Relaxed structures: R-3m B13C2(01-12) on Pm-3m AuZn(110)

3 cells of B13C2(01-12) on 6 of AuZn(110), with [2-1-10] along [1-11]; the film is strained by −1.0% and −3.6% in the plane and +1.7% along its normal. The learned potential PET-MAD placed the film on the substrate, for up to three pairs of terminations. DFT then relaxed up to 6 Å on each side of the interface, with the rest of the substrate held and the rest of the film rigid, and the same atoms of each slab alone.

The interface (36 Au, 117 B, 18 C and 36 Zn atoms), relaxed in r2SCAN+rVV10:
207
Lattice="3.1399 4.4404 0 -12.5594 8.8809 0 0 0 38.4" pbc="T T F"
Zn -4.712 4.438 7.504
Zn -1.573 4.438 7.504
Zn 1.567 4.438 7.504
Zn -10.992 8.879 7.504
Zn -7.852 8.879 7.504
Zn -4.712 8.879 7.504
Au -0.004 2.216 7.593
Au -6.284 6.657 7.593
Au -3.144 6.657 7.593
Au -0.004 6.657 7.593
Au -9.423 11.097 7.593
Au -6.284 11.097 7.593
Zn -1.573 2.22 9.775
Zn 1.567 2.22 9.775
Au -3.14 4.438 9.81
Au 0 4.438 9.81
Au 3.14 4.438 9.81
Zn -7.852 6.661 9.775
Zn -4.712 6.661 9.775
Zn -1.573 6.661 9.775
Au -9.42 8.879 9.81
Au -6.28 8.879 9.81
Au -3.14 8.879 9.81
Zn -7.852 11.101 9.775
Au -3.14 2.22 11.994
Au 0 2.22 11.994
Zn -4.71 4.44 11.994
Zn -1.57 4.44 11.994
Zn 1.57 4.44 11.994
Au -9.42 6.661 11.994
Au -6.28 6.661 11.994
Au -3.14 6.661 11.994
Zn -10.989 8.881 11.994
Zn -7.85 8.881 11.994
Zn -4.71 8.881 11.994
Au -9.42 11.101 11.994
Au -6.312 4.612 14.106
Au -0.095 0.101 14.221
Zn -1.613 2.285 14.15
Zn 1.586 2.272 14.165
Au -3.143 4.455 14.185
Au -0.023 4.5 14.247
Zn -1.706 6.736 14.238
Zn -7.877 6.752 14.247
Au -9.338 8.982 14.176
Au -6.3 8.953 14.185
Zn -7.857 11.245 14.172
Zn -4.576 6.762 14.275
Zn -4.841 4.342 16.231
Zn -10.995 8.943 16.248
Au -0.01 2.34 16.287
Au -0.076 6.563 16.325
Zn -4.714 8.881 16.332
Au -6.194 6.64 16.395
Au -6.397 11.148 16.41
Au -9.42 11.173 16.407
Zn -1.626 4.421 16.488
Zn -7.752 8.874 16.464
Zn 1.531 4.455 16.652
Au -3.213 6.508 16.834
Au -9.449 8.76 18.412
Au 0.272 0.519 18.484
Zn -1.486 2.417 18.488
Au -3.486 4.114 18.465
Au -6.27 4.579 18.45
Zn -8.051 6.584 18.559
Au -6.036 8.42 18.591
Zn -1.276 6.008 18.802
Zn -10.225 11.263 18.867
Au 0.498 4.198 19.299
Zn -7.58 10.263 19.374
Zn -3.656 6.64 19.524
B -2.865 3.196 20.362
B -7.039 6.068 20.364
B -11.276 9.04 20.382
B -2.154 1.602 20.621
B -1.124 3.048 20.618
B -5.332 5.926 20.649
B -10.54 7.482 20.632
B -9.576 8.888 20.645
B -6.333 4.542 20.673
C -1.891 5.835 20.805
C -6.073 8.729 20.785
C -10.267 11.669 20.846
B -2.057 4.351 21.37
B -0.555 6.487 21.38
B -6.25 7.261 21.351
B -4.751 9.376 21.375
B -10.456 10.207 21.39
B -8.948 12.339 21.383
B 1.36 3.466 21.705
B -6.982 9.372 21.709
B -0.841 1.736 21.79
B -5.031 4.666 21.822
B -2.743 6.432 21.792
B -9.225 7.623 21.796
B 0.516 0.733 21.883
B -3.643 3.728 21.891
B -7.854 6.652 21.856
B -0.803 3.461 22.312
B 0.686 5.573 22.306
B -4.995 6.39 22.329
B -3.508 8.482 22.316
B -9.174 9.345 22.292
B -7.693 11.457 22.327
C 0.578 4.066 22.762
C -3.622 6.989 22.791
C -7.791 9.95 22.76
B -3.37 2.437 23.105
B -2.337 3.893 23.098
B -7.577 5.36 23.087
B -6.549 6.821 23.088
B -11.752 8.331 23.105
B -10.719 9.782 23.1
B -1.599 2.269 23.312
B -5.801 5.199 23.32
B -9.97 8.168 23.314
B 1.142 3.644 24.199
B -3.045 6.601 24.22
B -7.233 9.558 24.204
B -2.303 4.995 24.421
B -1.274 6.452 24.417
B -6.493 7.948 24.412
B -5.467 9.408 24.419
B -10.682 10.902 24.413
B -9.653 12.36 24.418
C -1.006 1.831 24.717
C -5.194 4.789 24.721
C -9.377 7.75 24.721
B 0.356 2.468 25.215
B 1.98 4.776 25.219
B -3.831 5.428 25.215
B -2.207 7.736 25.219
B -8.017 8.389 25.215
B -6.394 10.697 25.219
B -1.002 5.161 25.618
B -5.189 8.122 25.618
B -9.375 11.082 25.618
B -1.862 2.437 25.687
B 0.382 4.169 25.748
B -6.049 5.398 25.687
B -3.804 7.129 25.748
B -10.235 8.358 25.687
B -7.991 10.09 25.748
B -2.599 4.55 26.148
B -6.785 7.51 26.148
B -10.972 10.47 26.148
B -0.973 6.866 26.151
B -5.159 9.826 26.151
B -9.346 12.787 26.151
C -2.746 3.055 26.645
C -6.932 6.015 26.645
C -11.119 8.976 26.645
B 0.655 2.878 26.964
B 1.689 4.35 26.965
B -3.531 5.839 26.964
B -2.497 7.31 26.965
B -7.718 8.799 26.964
B -6.683 10.271 26.965
B -1.759 5.69 27.159
B -5.946 8.651 27.159
B -10.132 11.611 27.159
B -2.167 2.644 28.049
B -6.353 5.605 28.049
B -10.539 8.565 28.049
B -1.402 1.028 28.273
B -0.386 2.462 28.272
B -5.588 3.988 28.273
B -4.573 5.423 28.272
B -9.775 6.948 28.273
B -8.759 8.383 28.272
C -1.125 5.243 28.534
C -5.311 8.203 28.534
C -9.498 11.164 28.534
B -1.312 3.786 29.023
B 0.184 5.904 29.029
B -5.499 6.746 29.023
B -4.002 8.865 29.029
B -9.685 9.706 29.023
B -8.188 11.825 29.029
B -0.122 1.2 29.513
B -4.309 4.16 29.513
B -8.495 7.121 29.513
B -2.956 3.203 29.559
B -7.142 6.164 29.559
B -11.329 9.124 29.559
B -1.868 5.769 29.651
B -6.055 8.729 29.651
B -10.241 11.689 29.651
B -0.06 2.908 30.02
B 1.426 5.013 30.021
B -4.246 5.868 30.02
B -2.76 7.973 30.021
B -8.433 8.828 30.02
B -6.947 10.933 30.021
C 1.284 3.535 30.269
C -2.902 6.496 30.269
C -7.088 9.456 30.269
B -1.627 3.264 30.644
B -5.814 6.224 30.644
B -10 9.185 30.644
B -2.569 1.934 30.652
B -6.756 4.894 30.652
B -10.942 7.854 30.652
B -0.968 1.8 30.908
B -5.155 4.76 30.908
B -9.341 7.721 30.908

The strained slab of R-3m B13C2(01-12) alone (117 B and 18 C atoms), relaxed in r2SCAN+rVV10:
135
Lattice="3.1399 4.4404 0 -12.5594 8.8809 0 0 0 24" pbc="T T F"
B -7.036 6.092 6.789
B -11.359 9.152 6.85
B -2.755 3.069 6.872
B -1.053 3.121 6.984
B -6.372 4.602 6.986
B 0.902 5.887 6.984
B -5.412 5.962 6.985
B -10.71 7.69 7.006
B -9.765 9.027 7.006
B 0.718 3.944 7.111
C -6.223 8.849 7.399
C 1.916 3.096 7.503
C -2.087 5.928 7.468
B -3.3 6.791 7.646
B -2.136 4.4 7.733
B -0.663 6.483 7.735
B -6.335 7.35 7.678
B -4.848 9.455 7.681
B -10.632 10.424 7.748
B -9.176 12.484 7.749
B -7.371 9.663 7.817
B -7.933 6.729 8.146
B -9.313 7.705 8.103
B -0.945 1.789 8.191
B -3.692 3.732 8.197
B -5.05 4.69 8.158
B 0.394 0.842 8.261
B -5.01 6.429 8.608
B -3.537 8.514 8.611
B -9.264 9.441 8.615
B -7.794 11.521 8.616
B -0.855 3.485 8.68
B 0.625 5.58 8.681
C 0.515 4.088 9.06
C -3.686 7.057 9.125
C -7.92 10.05 9.138
B -7.636 5.436 9.411
B -6.612 6.882 9.409
B -3.456 2.471 9.461
B -2.422 3.93 9.459
B -11.841 8.411 9.452
B -10.819 9.854 9.451
B -5.835 5.246 9.633
B -10.043 8.222 9.624
B -1.686 2.313 9.674
B 1.109 3.666 10.481
B -3.105 6.646 10.524
B -7.302 9.614 10.522
B -2.38 5.039 10.75
B -6.564 7.994 10.731
B -5.53 9.462 10.733
B -1.349 6.503 10.751
B -10.751 10.95 10.75
B -9.713 12.424 10.752
C -5.265 4.844 11.035
C -9.451 7.804 11.03
C -1.072 1.879 11.052
B 0.287 2.519 11.534
B 1.911 4.828 11.539
B -3.899 5.48 11.534
B -2.276 7.788 11.539
B -8.086 8.44 11.534
B -6.462 10.748 11.539
B -1.071 5.213 11.938
B -5.258 8.173 11.938
B -9.444 11.133 11.938
B -1.931 2.489 12.006
B -6.117 5.449 12.006
B -10.304 8.409 12.006
B 0.314 4.221 12.068
B -3.873 7.181 12.068
B -8.059 10.141 12.068
B -2.667 4.601 12.467
B -1.041 6.917 12.471
B -6.854 7.561 12.467
B -5.228 9.878 12.471
B -11.04 10.522 12.467
B -9.414 12.838 12.471
C -2.814 3.106 12.964
C -7.001 6.067 12.964
C -11.187 9.027 12.964
B 0.587 2.93 13.283
B 1.621 4.401 13.285
B -3.6 5.89 13.283
B -2.566 7.362 13.285
B -7.786 8.85 13.283
B -6.752 10.322 13.285
B -1.828 5.742 13.479
B -6.015 8.702 13.479
B -10.201 11.662 13.479
B -2.235 2.696 14.369
B -6.422 5.656 14.369
B -10.608 8.616 14.369
B -1.47 1.079 14.593
B -0.455 2.514 14.592
B -5.657 4.04 14.593
B -4.641 5.474 14.592
B -9.843 7 14.593
B -8.828 8.434 14.592
C -1.194 5.294 14.854
C -5.38 8.255 14.854
C -9.566 11.215 14.854
B -1.381 3.837 15.343
B 0.116 5.956 15.348
B -5.568 6.797 15.343
B -4.071 8.916 15.348
B -9.754 9.758 15.343
B -8.257 11.876 15.348
B -0.191 1.252 15.832
B -4.377 4.212 15.832
B -8.564 7.172 15.832
B -3.025 3.255 15.879
B -7.211 6.215 15.879
B -11.398 9.175 15.879
B -1.937 5.82 15.971
B -6.123 8.78 15.971
B -10.31 11.741 15.971
B -0.128 2.959 16.34
B 1.357 5.064 16.341
B -4.315 5.919 16.34
B -2.829 8.024 16.341
B -8.501 8.88 16.34
B -7.016 10.985 16.341
C 1.216 3.587 16.588
C -2.971 6.547 16.588
C -7.157 9.507 16.588
B -2.638 1.985 16.972
B -1.696 3.316 16.964
B -6.824 4.946 16.972
B -5.882 6.276 16.964
B -11.011 7.906 16.972
B -10.069 9.236 16.964
B -1.037 1.851 17.228
B -5.223 4.812 17.228
B -9.41 7.772 17.228

The interface (36 Au, 117 B, 18 C and 36 Zn atoms), relaxed in r2SCAN+rVV10:
207
Lattice="3.1399 4.4404 0 -12.5594 8.8809 0 0 0 38.4" pbc="T T F"
Zn -4.712 4.438 7.426
Zn -1.573 4.438 7.426
Zn 1.567 4.438 7.426
Zn -10.992 8.879 7.426
Zn -7.852 8.879 7.426
Zn -4.712 8.879 7.426
Au -0.004 2.216 7.515
Au -6.284 6.657 7.515
Au -3.144 6.657 7.515
Au -0.004 6.657 7.515
Au -9.423 11.097 7.515
Au -6.284 11.097 7.515
Zn -1.573 2.22 9.697
Zn 1.567 2.22 9.697
Au -3.14 4.438 9.732
Au 0 4.438 9.732
Au 3.14 4.438 9.732
Zn -7.852 6.661 9.697
Zn -4.712 6.661 9.697
Zn -1.573 6.661 9.697
Au -9.42 8.879 9.732
Au -6.28 8.879 9.732
Au -3.14 8.879 9.732
Zn -7.852 11.101 9.697
Au -3.14 2.22 11.915
Au 0 2.22 11.915
Zn -4.71 4.44 11.915
Zn -1.57 4.44 11.915
Zn 1.57 4.44 11.915
Au -9.42 6.661 11.915
Au -6.28 6.661 11.915
Au -3.14 6.661 11.915
Zn -10.989 8.881 11.915
Zn -7.85 8.881 11.915
Zn -4.71 8.881 11.915
Au -9.42 11.101 11.915
Au -6.236 4.476 13.999
Zn -1.737 2.265 14.128
Au -3.153 4.611 14.064
Zn -7.757 6.702 14.114
Zn -4.724 6.79 14.147
Au -9.296 8.894 14.106
Zn -10.921 11.039 14.139
Zn -7.89 11.238 14.141
Au 0.01 4.394 14.22
Au 3.007 4.472 14.156
Zn -1.504 6.697 14.217
Au -6.326 9.03 14.158
Au -0.063 2.225 16.16
Zn -4.844 4.182 16.169
Zn -4.611 8.801 16.162
Zn -10.871 8.968 16.189
Zn -1.859 4.146 16.297
Au -9.328 6.692 16.278
Au -6.237 6.628 16.371
Zn -7.852 8.932 16.481
Au -9.349 11.175 16.49
Zn 1.576 4.392 16.612
Au -0.267 6.231 16.614
Au -3.324 6.374 16.564
Au 0.395 0.711 18.398
Au -3.57 4.069 18.413
Au -3.184 8.612 18.39
Au -5.995 8.845 18.393
Zn -7.507 11.653 18.448
Zn -0.896 3.027 18.482
Zn -7.982 6.933 18.507
Zn -10.417 11.675 18.946
Zn -2.007 6.178 19.01
Au 0.651 4.919 19.207
Au -8.578 9.455 19.172
Zn -4.483 6.791 19.565
B -7.569 5.383 20.014
B -3.327 2.431 20.078
B -2.255 3.772 20.119
B -6.562 6.754 20.131
B -11.606 8.334 20.116
B -10.627 9.763 20.104
B -5.829 5.244 20.289
B -9.955 8.175 20.346
B -1.645 2.213 20.38
B 1.222 3.689 21.121
B -3.001 6.521 21.13
B -7.234 9.455 21.169
B -2.243 4.938 21.348
B -1.281 6.425 21.325
B -5.485 9.338 21.284
B -10.64 10.96 21.308
B -9.586 12.37 21.337
B -6.515 7.899 21.36
C -0.914 1.809 21.65
C -5.151 4.73 21.583
C -9.338 7.663 21.649
B 0.412 2.5 22.116
B -3.793 5.361 22.126
B -2.2 7.697 22.124
B -6.382 10.626 22.115
B 2.06 4.769 22.162
B -8.011 8.324 22.188
B -0.96 5.143 22.544
B -5.179 8.071 22.526
B -9.335 11.073 22.538
B -1.798 2.387 22.635
B 0.437 4.193 22.626
B -6.006 5.345 22.579
B -3.796 7.091 22.611
B -10.175 8.31 22.628
B -7.986 10.052 22.628
B -5.137 9.773 23.03
B -10.937 10.482 23.045
B -2.557 4.525 23.059
B -0.951 6.852 23.056
B -6.766 7.473 23.075
B -9.291 12.77 23.067
C -2.718 3.029 23.52
C -6.904 5.964 23.508
C -11.072 8.98 23.515
B 0.693 2.885 23.858
B 1.739 4.337 23.87
B -3.505 5.808 23.855
B -2.482 7.289 23.858
B -7.69 8.768 23.88
B -6.657 10.234 23.858
B -1.729 5.668 24.06
B -5.918 8.613 24.058
B -10.089 11.599 24.061
B -2.145 2.629 24.947
B -6.331 5.59 24.947
B -10.518 8.55 24.947
B -1.391 1.012 25.175
B -0.36 2.454 25.176
B -5.578 3.972 25.175
B -4.547 5.414 25.176
B -9.764 6.932 25.175
B -8.733 8.374 25.176
C -1.131 5.242 25.467
C -5.318 8.203 25.467
C -9.504 11.163 25.467
B -1.291 3.753 25.976
B 0.225 5.885 25.972
B -5.477 6.713 25.976
B -3.961 8.845 25.972
B -9.664 9.673 25.976
B -8.148 11.806 25.972
B -0.086 1.178 26.375
B -4.272 4.138 26.375
B -1.993 5.854 26.444
B -8.459 7.098 26.375
B -6.179 8.815 26.444
B -10.366 11.775 26.444
B -2.888 3.146 26.505
B -7.074 6.106 26.505
B -11.261 9.066 26.505
B -0.066 2.875 26.899
B 1.457 5.026 26.898
B -4.253 5.835 26.899
B -2.73 7.986 26.898
B -8.439 8.796 26.899
B -6.916 10.947 26.898
C 1.285 3.533 27.356
C -2.902 6.493 27.356
C -7.088 9.453 27.356
B -2.608 1.871 27.706
B -1.588 3.318 27.703
B -6.795 4.831 27.706
B -5.774 6.278 27.703
B -10.981 7.791 27.706
B -9.961 9.238 27.703
B -0.853 1.715 27.959
B -5.04 4.675 27.959
B -9.226 7.636 27.959
B 1.929 3.075 28.717
B -2.258 6.035 28.717
B -6.444 8.996 28.717
B -1.544 4.461 28.959
B -0.533 5.892 28.964
B -5.731 7.421 28.959
B -4.72 8.852 28.964
B -9.917 10.381 28.959
B -8.906 11.812 28.964
C -0.275 1.306 29.425
C -4.461 4.266 29.425
C -8.648 7.226 29.425
B 1.106 1.966 29.746
B -3.08 4.927 29.746
B -7.267 7.887 29.746
B 2.696 4.223 29.753
B -1.49 7.183 29.753
B -5.676 10.144 29.753
B 1.132 3.636 30.166
B -0.242 4.609 30.225
B -3.054 6.596 30.166
B -4.428 7.569 30.225
B -7.241 9.557 30.166
B -8.615 10.529 30.225
B -1.134 1.944 30.426
B -5.321 4.904 30.426
B -9.507 7.865 30.426
B -1.835 4.084 30.674
B -0.28 6.288 30.679
B -6.022 7.044 30.674
B -4.466 9.248 30.679
B -10.208 10.005 30.674
B -8.653 12.208 30.679
C -2.225 2.681 31.059
C -6.411 5.642 31.059
C -10.598 8.602 31.059

The strained slab of R-3m B13C2(01-12) alone (117 B and 18 C atoms), relaxed in r2SCAN+rVV10:
135
Lattice="3.1399 4.4404 0 -12.5594 8.8809 0 0 0 24" pbc="T T F"
B -3.2 2.473 6.321
B -7.387 5.433 6.321
B -11.573 8.393 6.322
B -2.626 3.83 6.697
B -6.813 6.79 6.697
B -10.999 9.751 6.697
B -1.842 2.137 6.942
B -6.028 5.097 6.942
B -10.214 8.057 6.942
B 1.391 3.646 7.704
B -2.157 5.051 7.686
B -1.091 6.494 7.669
B -2.795 6.607 7.704
B -6.343 8.011 7.686
B -5.278 9.454 7.669
B -6.981 9.567 7.704
B -10.53 10.971 7.686
B -9.464 12.415 7.669
C -0.837 1.855 8.015
C -5.023 4.815 8.015
C -9.209 7.776 8.014
B 0.486 2.525 8.537
B -3.7 5.485 8.536
B -7.886 8.445 8.537
B 2.158 4.834 8.564
B -2.029 7.794 8.564
B -6.215 10.755 8.564
B -0.866 5.213 8.92
B -5.052 8.174 8.92
B -9.239 11.134 8.92
B -1.715 2.534 8.961
B 0.522 4.244 9.035
B -5.901 5.495 8.961
B -3.664 7.204 9.035
B -10.088 8.455 8.96
B -7.851 10.165 9.035
B -0.823 6.911 9.449
B -5.009 9.871 9.449
B -9.195 12.831 9.449
B -2.461 4.622 9.457
B -6.647 7.582 9.457
B -10.834 10.543 9.457
C -2.605 3.12 9.909
C -6.792 6.08 9.909
C -10.978 9.041 9.909
B 0.789 2.941 10.272
B 1.837 4.409 10.276
B -3.397 5.901 10.272
B -2.349 7.369 10.276
B -7.584 8.861 10.272
B -6.536 10.329 10.276
B -1.621 5.751 10.453
B -5.808 8.711 10.453
B -9.994 11.672 10.453
B -2.039 2.715 11.344
B -6.226 5.675 11.344
B -10.412 8.635 11.344
B -1.286 1.097 11.572
B -0.255 2.539 11.573
B -5.472 4.058 11.572
B -4.441 5.499 11.573
B -9.659 7.018 11.572
B -8.628 8.46 11.573
C -1.026 5.328 11.865
C -5.212 8.288 11.865
C -9.399 11.248 11.865
B -1.185 3.838 12.373
B 0.331 5.97 12.369
B -5.372 6.798 12.373
B -3.856 8.931 12.369
B -9.558 9.759 12.373
B -8.042 11.891 12.369
B 0.019 1.263 12.773
B -4.167 4.223 12.773
B -1.887 5.94 12.841
B -8.354 7.184 12.773
B -6.074 8.9 12.841
B -10.26 11.86 12.841
B -2.782 3.231 12.902
B -6.969 6.191 12.902
B -11.155 9.152 12.902
B 0.039 2.96 13.296
B 1.562 5.111 13.296
B -4.147 5.921 13.296
B -2.624 8.072 13.296
B -8.334 8.881 13.296
B -6.811 11.032 13.296
C 1.39 3.618 13.754
C -2.796 6.578 13.754
C -6.983 9.539 13.754
B -2.503 1.956 14.103
B -1.482 3.403 14.101
B -6.69 4.916 14.103
B -5.669 6.363 14.101
B -10.876 7.877 14.103
B -9.855 9.324 14.101
B -0.748 1.8 14.357
B -4.934 4.761 14.357
B -9.121 7.721 14.357
B 2.034 3.16 15.115
B -2.152 6.121 15.115
B -6.339 9.081 15.115
B -1.439 4.546 15.357
B -0.428 5.977 15.361
B -5.625 7.506 15.357
B -4.614 8.938 15.361
B -9.812 10.467 15.357
B -8.801 11.898 15.361
C -0.169 1.391 15.822
C -4.356 4.351 15.822
C -8.542 7.311 15.822
B 1.212 2.052 16.144
B -2.975 5.012 16.144
B -7.161 7.972 16.144
B 2.802 4.309 16.151
B -1.385 7.269 16.151
B -5.571 10.229 16.151
B 1.238 3.721 16.564
B -0.136 4.694 16.622
B -2.949 6.682 16.564
B -4.323 7.655 16.622
B -7.135 9.642 16.564
B -8.509 10.615 16.622
B -1.029 2.029 16.823
B -5.215 4.99 16.823
B -9.402 7.95 16.823
B -1.73 4.169 17.072
B -0.174 6.373 17.077
B -5.916 7.13 17.072
B -4.361 9.333 17.077
B -10.103 10.09 17.072
B -8.547 12.293 17.077
C -2.12 2.767 17.457
C -6.306 5.727 17.457
C -10.493 8.687 17.457

The interface (36 Au, 117 B, 18 C and 36 Zn atoms), relaxed in r2SCAN+rVV10:
207
Lattice="3.1399 4.4404 0 -12.5594 8.8809 0 0 0 38.4" pbc="T T F"
Zn -4.712 4.438 7.391
Zn -1.573 4.438 7.391
Zn 1.567 4.438 7.391
Zn -10.992 8.879 7.391
Zn -7.852 8.879 7.391
Zn -4.712 8.879 7.391
Au -0.004 2.216 7.48
Au -6.284 6.657 7.48
Au -3.144 6.657 7.48
Au -0.004 6.657 7.48
Au -9.423 11.097 7.48
Au -6.284 11.097 7.48
Zn -1.573 2.22 9.662
Zn 1.567 2.22 9.662
Au -3.14 4.438 9.697
Au 0 4.438 9.697
Au 3.14 4.438 9.697
Zn -7.852 6.661 9.662
Zn -4.712 6.661 9.662
Zn -1.573 6.661 9.662
Au -9.42 8.879 9.697
Au -6.28 8.879 9.697
Au -3.14 8.879 9.697
Zn -7.852 11.101 9.662
Au -3.14 2.22 11.881
Au 0 2.22 11.881
Zn -4.71 4.44 11.881
Zn -1.57 4.44 11.881
Zn 1.57 4.44 11.881
Au -9.42 6.661 11.881
Au -6.28 6.661 11.881
Au -3.14 6.661 11.881
Zn -10.989 8.881 11.881
Zn -7.85 8.881 11.881
Zn -4.71 8.881 11.881
Au -9.42 11.101 11.881
Au -0.004 4.434 14.043
Au -6.176 4.546 14.03
Au -6.374 8.693 14.043
Zn -1.487 2.208 14.083
Au -3.221 4.351 14.094
Zn -8.021 6.503 14.129
Zn -1.724 6.591 14.137
Zn -4.601 6.718 14.079
Au -9.459 8.765 14.059
Au -12.43 8.951 14.115
Zn -7.837 10.993 14.1
Zn -10.876 11.182 14.202
Au -0.012 6.559 16.136
Zn -4.576 8.707 16.07
Zn -1.649 4.366 16.233
Zn 1.559 4.445 16.19
Au -6.39 6.543 16.238
Zn -7.901 9.179 16.165
Zn -10.581 9.425 16.338
Zn -5.076 4.025 16.447
Au -0.168 2.236 16.512
Au -3.575 6.241 16.503
Au -8.938 11.592 16.456
Au -9.228 6.907 16.594
Au -6.172 8.756 17.969
Zn 1.678 2.935 18.123
Zn -1.636 6.112 18.137
Au -3.315 3.874 18.458
Zn -7.632 6.433 18.646
Au -11.897 9.22 18.552
Au 0.893 5.49 18.806
Zn -4.96 6.265 18.783
Au -3.238 8.435 18.828
Au -9.01 8.899 18.787
Zn -7.552 11.248 18.789
Zn -0.785 3.249 18.928
C -10.32 11.532 19.992
C -2.077 5.822 20.156
C -6.221 8.779 20.173
B -10.521 10.071 20.331
B -0.68 6.385 20.379
B -3.309 6.667 20.391
B -6.347 7.298 20.427
B -4.856 9.365 20.417
B -7.468 9.624 20.401
B -9.043 12.261 20.394
B -2.156 4.349 20.456
B -0.88 1.623 20.805
B 1.274 3.352 20.79
B -3.7 3.64 20.845
B -5.037 4.575 20.817
B -7.851 6.583 20.831
B -9.21 7.492 20.846
B -12.115 9.503 20.847
B -5.016 6.316 21.141
B -0.882 3.355 21.196
B 0.631 5.482 21.222
B -3.53 8.437 21.237
B -9.219 9.223 21.23
B -7.712 11.35 21.151
C 0.448 4.019 21.741
C -3.732 7.004 21.798
C -7.956 9.918 21.8
B -0.302 6.774 22.03
B -10.772 9.67 22.027
B -8.651 12.645 22.047
B -2.414 3.783 22.058
B -6.546 6.759 22.052
B -4.447 9.746 22.057
B -1.663 2.181 22.23
B -5.805 5.14 22.228
B -10.016 8.042 22.238
B 1.08 3.559 23.139
B -3.103 6.522 23.132
B -7.284 9.479 23.131
B -2.361 4.903 23.345
B -1.335 6.364 23.334
B -6.534 7.871 23.342
B -5.508 9.332 23.343
B -10.736 10.812 23.332
B -9.704 12.265 23.343
C -1.057 1.741 23.625
C -5.231 4.707 23.631
C -9.421 7.653 23.637
B 0.303 2.385 24.147
B 1.931 4.685 24.143
B -3.877 5.344 24.156
B -2.252 7.652 24.151
B -8.062 8.301 24.151
B -6.44 10.605 24.16
B -1.061 5.08 24.549
B -1.909 2.353 24.605
B -6.095 5.314 24.605
B -5.242 8.04 24.551
B -10.282 8.274 24.605
B -9.431 10.99 24.551
B 0.336 4.085 24.666
B -3.851 7.045 24.666
B -8.037 10.006 24.666
B -2.645 4.466 25.066
B -1.019 6.782 25.07
B -6.832 7.426 25.066
B -5.206 9.742 25.07
B -11.018 10.386 25.066
B -9.392 12.703 25.07
C -2.792 2.971 25.563
C -6.979 5.931 25.563
C -11.165 8.892 25.563
B 0.617 2.806 25.869
B 1.647 4.252 25.87
B -3.569 5.766 25.869
B -2.539 7.213 25.87
B -7.756 8.726 25.869
B -6.726 10.173 25.87
B -1.798 5.596 26.098
B -5.984 8.556 26.098
B -10.171 11.516 26.098
B -2.208 2.561 26.99
B -6.394 5.521 26.99
B -10.581 8.482 26.99
B -0.426 2.395 27.179
B -4.612 5.356 27.179
B 1.676 5.379 27.17
B -8.799 8.316 27.179
B -2.511 8.34 27.17
B -6.697 11.3 27.17
C -1.193 5.167 27.503
C -5.379 8.127 27.503
C -9.566 11.087 27.503
B -1.363 3.676 27.992
B 0.15 5.839 27.984
B -5.55 6.637 27.992
B -4.036 8.799 27.984
B -9.736 9.597 27.992
B -8.223 11.76 27.984
B -0.152 1.103 28.425
B -4.339 4.063 28.425
B -2.061 5.821 28.433
B -8.525 7.024 28.425
B -6.247 8.782 28.433
B -10.434 11.742 28.433
B -2.959 3.083 28.52
B -7.146 6.044 28.52
B -11.332 9.004 28.52
B -0.119 2.804 28.898
B 1.36 4.971 28.877
B -4.305 5.764 28.898
B -2.827 7.931 28.877
B -8.492 8.724 28.898
B -7.013 10.891 28.877
C 1.207 3.489 29.388
C -2.979 6.449 29.388
C -7.166 9.409 29.388
B -1.655 3.237 29.745
B -5.842 6.197 29.745
B -10.028 9.158 29.745
B -0.997 1.681 29.785
B -5.183 4.641 29.785
B 0.44 6.247 29.77
B -9.37 7.602 29.785
B -3.746 9.207 29.77
B -7.933 12.168 29.77
B 2.181 3.157 30.458
B -2.006 6.118 30.458
B -6.192 9.078 30.458
B -1.248 4.471 30.731
B -5.434 7.431 30.731
B -9.62 10.391 30.731
B -0.611 5.816 31.055
B -4.798 8.776 31.055
B -8.984 11.736 31.055
